Relaxed structures from a DFT study of the gas-phase ligand exchange WH2Cp2 + Al(CH3)3 → WH(CH3)Cp2 + AlH(CH3)2

They can include metastable forms and fragments. Learned potentials proposed many of the starting structures.

The reactants' complex (1 Al, 13 C, 21 H and 1 W atoms, singlet), relaxed in ωB97X-D3(BJ):
36
pbc="F F F"
W 0.46 -0.977 -0.184
C 1.542 -2.027 -1.834
H 2.106 -2.943 -1.678
C 2.071 -0.694 -1.756
H 3.096 -0.406 -1.538
C 1.01 0.19 -2.124
H 1.068 1.277 -2.147
C -0.146 -0.574 -2.412
H -1.115 -0.165 -2.685
C 0.16 -1.952 -2.223
H -0.515 -2.786 -2.402
C 0.54 -0.773 2.133
H 0.524 0.196 2.627
C -0.6 -1.556 1.828
H -1.628 -1.275 2.042
C -0.177 -2.726 1.139
H -0.821 -3.536 0.801
C 1.256 -2.667 1.044
H 1.896 -3.443 0.632
C 1.706 -1.444 1.649
H 2.735 -1.121 1.792
H 0.776 0.648 0.215
H -1.166 -0.486 -0.244
Al -0.847 1.729 0.316
C -2.137 1.382 1.782
H -1.702 1.083 2.751
H -2.669 2.333 1.971
H -2.912 0.641 1.517
C 0.556 3.046 0.822
H 1.311 3.205 0.031
H 1.108 2.766 1.738
H 0.094 4.031 1.021
C -1.737 2.162 -1.403
H -2.521 1.436 -1.682
H -2.249 3.132 -1.263
H -1.074 2.294 -2.276
